Relaxed surfaces of NiMo3Ge4 (R3)

Miller indices refer to the conventional cell with roughly a = 7.0 Å, c = 8.4 Å. A slab's termination, or an adsorbate's site, needn't be the most stable one. Unless it was free, the lattice is the bulk crystal's, which may come from another functional.

A (10-11) slab (8 Ge, 6 Mo and 2 Ni atoms), relaxed in RPBE with the first 8 atoms held:
16
Lattice="4.9723 0 0 -0.0236 4.9722 0 0 0 23.1381" pbc="T T F"
Mo 1.789 4.246 9.746
Ge 0.709 1.618 9.871
Ge 4.193 4.213 10.848
Mo 3.102 1.804 10.876
Ni 0.645 0.648 12.262
Ge 1.591 3.229 12.32
Ge 3.221 0.701 13.221
Mo 4.214 3.098 13.412
Ge 1.571 3.004 7.367
Ni 0.618 0.555 7.689
Ge 3.195 0.731 8.1
Mo 4.133 3.162 8.46
Mo 1.686 4.23 14.701
Ge 0.775 1.663 15.003
Mo 3.194 2.147 15.488
Ge 4.077 4.568 15.906

A (10-11) slab (8 Ge, 6 Mo and 2 Ni atoms), relaxed in RPBE with the first 8 atoms held:
16
Lattice="4.9723 0 0 -0.0236 4.9722 0 0 0 23.1381" pbc="T T F"
Ge 1.571 3.004 6.117
Ni 0.618 0.555 6.439
Ge 3.195 0.731 6.85
Mo 4.133 3.162 7.21
Mo 1.789 4.246 8.496
Ge 0.709 1.618 8.621
Mo 3.102 1.804 9.626
Ge 4.193 4.213 9.598
Ni 0.621 0.718 10.985
Ge 1.585 3.23 11.045
Ge 3.162 0.658 11.941
Mo 4.207 3.054 12.237
Mo 1.648 4.184 13.436
Ge 0.782 1.611 13.777
Mo 3.2 2.101 14.267
Ge 4.031 4.531 14.67

A (10-11) slab (8 Ge, 6 Mo and 2 Ni atoms), relaxed in RPBE with the first 8 atoms held:
16
Lattice="4.9723 0 0 -0.0236 4.9722 0 0 0 23.1381" pbc="T T F"
Ge 4.077 4.568 5.982
Mo 3.194 2.147 6.4
Ge 0.775 1.663 6.885
Mo 1.686 4.23 7.187
Mo 4.214 3.098 8.477
Ge 3.221 0.701 8.667
Ni 0.645 0.648 9.626
Ge 1.591 3.229 9.568
Mo 3.098 1.798 10.997
Ge 4.175 4.24 11.079
Ge 0.697 1.703 11.993
Mo 1.784 4.244 12.162
Mo 4.111 3.184 13.457
Ge 3.167 0.759 13.793
Ni 0.594 0.585 14.168
Ge 1.554 3.022 14.546

A (10-11) slab with H added as an adsorbate (16 Ge, 1 H, 12 Mo and 4 Ni atoms), relaxed in RPBE with the first 16 atoms held:
33
Lattice="4.9487 4.9722 0 -4.9959 4.9722 0 0 0 23.1381" pbc="T T F"
Ge -0.895 4.568 5.982
Ge 4.077 4.568 5.982
Mo -1.778 2.147 6.4
Mo -1.802 7.119 6.4
Ge 0.775 1.663 6.885
Ge 0.752 6.635 6.885
Mo -3.286 4.23 7.187
Mo 1.686 4.23 7.187
Mo -0.758 3.098 8.477
Mo -0.782 8.07 8.477
Ge -1.775 5.673 8.667
Ge 3.198 5.673 8.667
Ni 0.645 0.648 9.626
Ge 1.591 3.229 9.568
Ni 0.621 5.62 9.626
Ge 1.568 8.201 9.568
Mo -1.919 6.775 11.009
Mo 3.064 6.764 10.997
Ge -0.789 4.241 11.063
Ge 4.174 4.221 11.107
Ge 0.662 1.715 11.973
Ge 0.643 6.673 11.997
Mo -3.148 4.212 12.207
Mo 1.768 4.267 12.159
Mo -0.974 3.24 13.451
Mo -0.849 8.184 13.531
Ge 3.131 5.76 13.749
Ge -1.862 5.791 13.806
Ni 0.605 0.657 14.161
Ni 0.53 5.535 14.178
Ge 1.513 3.016 14.49
Ge 1.535 7.991 14.616
H 3.347 3.404 15.158

A (10-11) slab with H added as an adsorbate (16 Ge, 1 H, 12 Mo and 4 Ni atoms), relaxed in RPBE with the first 16 atoms held:
33
Lattice="4.9487 4.9722 0 -4.9959 4.9722 0 0 0 23.1381" pbc="T T F"
Ge 1.571 3.004 6.117
Ge 1.547 7.976 6.117
Ni -4.378 5.528 6.439
Ni 0.594 5.528 6.439
Ge -1.801 5.703 6.85
Ge 3.172 5.703 6.85
Mo -0.839 3.162 7.21
Mo -0.863 8.134 7.21
Mo -3.183 4.246 8.496
Mo 1.789 4.246 8.496
Ge 0.709 1.618 8.621
Ge 0.686 6.591 8.621
Ge -0.779 4.213 9.598
Ge 4.193 4.213 9.598
Mo -1.894 6.776 9.626
Mo 3.078 6.776 9.626
Ni 0.657 0.673 10.981
Ni 0.601 5.663 10.991
Ge 1.554 3.204 11.051
Ge 1.578 8.209 11.061
Ge -1.873 5.627 11.93
Ge 3.217 5.602 11.933
Mo -0.79 8.023 12.192
Mo -0.791 3.049 12.263
Mo 1.731 4.141 13.449
Mo -3.28 4.183 13.512
Ge 0.726 6.471 13.5
Ge 0.719 1.638 13.935
Mo -1.847 2.068 14.284
Mo -1.829 7.032 14.25
Ge -0.79 4.522 14.685
Ge 4.106 4.465 14.672
H -3.157 3.167 15.083

A (10-11) slab with H added as an adsorbate (16 Ge, 1 H, 12 Mo and 4 Ni atoms), relaxed in RPBE with the first 16 atoms held:
33
Lattice="4.9487 4.9722 0 -4.9959 4.9722 0 0 0 23.1381" pbc="T T F"
Ge 1.571 3.004 6.117
Ge 1.547 7.976 6.117
Ni -4.378 5.528 6.439
Ni 0.594 5.528 6.439
Ge -1.801 5.703 6.85
Ge 3.172 5.703 6.85
Mo -0.839 3.162 7.21
Mo -0.863 8.134 7.21
Mo -3.183 4.246 8.496
Mo 1.789 4.246 8.496
Ge 0.709 1.618 8.621
Ge 0.686 6.591 8.621
Ge -0.779 4.213 9.598
Ge 4.193 4.213 9.598
Mo -1.894 6.776 9.626
Mo 3.078 6.776 9.626
Ni 0.638 0.703 10.974
Ge 1.581 3.24 11.045
Ni 0.599 5.686 10.986
Ge 1.582 8.188 11.068
Ge -1.842 5.625 11.938
Ge 3.218 5.626 11.943
Mo -0.801 8.021 12.206
Mo -0.743 3.063 12.259
Mo -3.34 4.199 13.445
Mo 1.699 4.223 13.433
Ge 0.757 6.605 13.713
Ge 0.782 1.644 13.808
Mo -1.755 2.051 14.319
Mo -1.796 7.09 14.269
Ge -0.939 4.538 14.613
Ge 4.075 4.514 14.674
H -0.489 2.172 15.536

A (10-11) slab with N added as an adsorbate (16 Ge, 12 Mo, 1 N and 4 Ni atoms), relaxed in RPBE with the first 16 atoms held:
33
Lattice="4.9487 4.9722 0 -4.9959 4.9722 0 0 0 23.1381" pbc="T T F"
Ge -0.895 4.568 5.982
Ge 4.077 4.568 5.982
Mo -1.778 2.147 6.4
Mo -1.802 7.119 6.4
Ge 0.775 1.663 6.885
Ge 0.752 6.635 6.885
Mo -3.286 4.23 7.187
Mo 1.686 4.23 7.187
Mo -0.758 3.098 8.477
Mo -0.782 8.07 8.477
Ge -1.775 5.673 8.667
Ge 3.198 5.673 8.667
Ni 0.645 0.648 9.626
Ge 1.591 3.229 9.568
Ni 0.621 5.62 9.626
Ge 1.568 8.201 9.568
Mo -1.856 6.778 10.976
Mo 3.101 6.788 10.985
Ge -0.854 4.237 11.101
Ge 4.185 4.229 11.068
Ge 0.762 1.665 11.942
Ge 0.684 6.643 11.951
Mo 1.763 4.223 12.153
Mo -3.215 4.231 12.372
Mo -0.607 3.219 13.502
Mo -0.807 8.172 13.453
Ge 3.172 5.809 13.597
Ge -1.63 5.727 13.758
Ni 0.588 0.823 14.219
Ni 0.763 5.58 14.223
N 0.811 8.941 14.235
Ge 1.726 3.078 14.592
Ge 2.077 7.68 15.041

A (10-11) slab with N added as an adsorbate (16 Ge, 12 Mo, 1 N and 4 Ni atoms), relaxed in RPBE with the first 16 atoms held:
33
Lattice="4.9487 4.9722 0 -4.9959 4.9722 0 0 0 23.1381" pbc="T T F"
Ge 1.571 3.004 6.117
Ge 1.547 7.976 6.117
Ni -4.378 5.528 6.439
Ni 0.594 5.528 6.439
Ge -1.801 5.703 6.85
Ge 3.172 5.703 6.85
Mo -0.839 3.162 7.21
Mo -0.863 8.134 7.21
Mo -3.183 4.246 8.496
Mo 1.789 4.246 8.496
Ge 0.709 1.618 8.621
Ge 0.686 6.591 8.621
Ge -0.779 4.213 9.598
Ge 4.193 4.213 9.598
Mo -1.894 6.776 9.626
Mo 3.078 6.776 9.626
Ni 0.643 0.678 10.985
Ni 0.62 5.654 10.987
Ge 1.511 8.178 11.04
Ge 1.635 3.232 11.073
Ge -1.743 5.624 11.922
Ge 3.093 5.628 11.924
Mo -0.753 3.084 12.185
Mo -0.801 8.03 12.278
Ge 0.756 1.44 13.407
Mo -3.179 4.077 13.467
Mo 1.706 4.152 13.526
Ge 0.682 6.557 13.845
Mo -1.757 2.054 14.249
Mo -1.924 6.828 14.394
Ge 4.188 4.471 14.772
Ge -0.927 4.409 14.858
N 2.317 3.31 15.261

A (10-11) slab with N added as an adsorbate (16 Ge, 12 Mo, 1 N and 4 Ni atoms), relaxed in RPBE with the first 16 atoms held:
33
Lattice="4.9487 4.9722 0 -4.9959 4.9722 0 0 0 23.1381" pbc="T T F"
Ge 1.571 3.004 6.117
Ge 1.547 7.976 6.117
Ni -4.378 5.528 6.439
Ni 0.594 5.528 6.439
Ge -1.801 5.703 6.85
Ge 3.172 5.703 6.85
Mo -0.839 3.162 7.21
Mo -0.863 8.134 7.21
Mo -3.183 4.246 8.496
Mo 1.789 4.246 8.496
Ge 0.709 1.618 8.621
Ge 0.686 6.591 8.621
Ge -0.779 4.213 9.598
Ge 4.193 4.213 9.598
Mo -1.894 6.776 9.626
Mo 3.078 6.776 9.626
Ni 0.646 0.71 11.014
Ni 0.585 5.649 11.005
Ge 1.604 3.222 11.05
Ge 1.531 8.209 11.051
Ge 3.177 5.627 11.91
Ge -1.803 5.653 11.973
Mo -0.769 3.056 12.234
Mo -0.794 8.049 12.229
Mo 1.691 4.221 13.381
Mo -3.262 4.137 13.488
Ge 0.831 1.651 13.711
Ge 0.687 6.561 13.692
Mo -1.818 2.103 14.254
Ge 4.088 4.464 14.638
Mo -1.791 6.919 14.592
Ge -0.859 4.444 14.746
N -1.295 7.936 15.942

A (10-11) slab (16 Ge, 12 Mo and 4 Ni atoms), relaxed in RPBE with the first 16 atoms held:
32
Lattice="4.9487 4.9722 0 -4.9959 4.9722 0 0 0 23.1381" pbc="T T F"
Ge -0.895 4.568 5.982
Ge 4.077 4.568 5.982
Mo -1.778 2.147 6.4
Mo -1.802 7.119 6.4
Ge 0.775 1.663 6.885
Ge 0.752 6.635 6.885
Mo -3.286 4.23 7.187
Mo 1.686 4.23 7.187
Mo -0.758 3.098 8.477
Mo -0.782 8.07 8.477
Ge -1.775 5.673 8.667
Ge 3.198 5.673 8.667
Ni 0.645 0.648 9.626
Ge 1.591 3.229 9.568
Ni 0.621 5.62 9.626
Ge 1.568 8.201 9.568
Mo -1.899 6.771 10.996
Mo 3.073 6.768 10.997
Ge -0.796 4.238 11.078
Ge 4.176 4.236 11.08
Ge 0.695 1.705 11.991
Ge 0.671 6.675 11.993
Mo -3.185 4.243 12.166
Mo 1.782 4.246 12.16
Mo -0.869 3.186 13.456
Mo -0.881 8.156 13.459
Ge -1.829 5.736 13.793
Ge 3.144 5.729 13.791
Ni -4.401 5.559 14.166
Ni 0.569 5.551 14.168
Ge 1.554 3.024 14.543
Ge 1.533 7.991 14.549
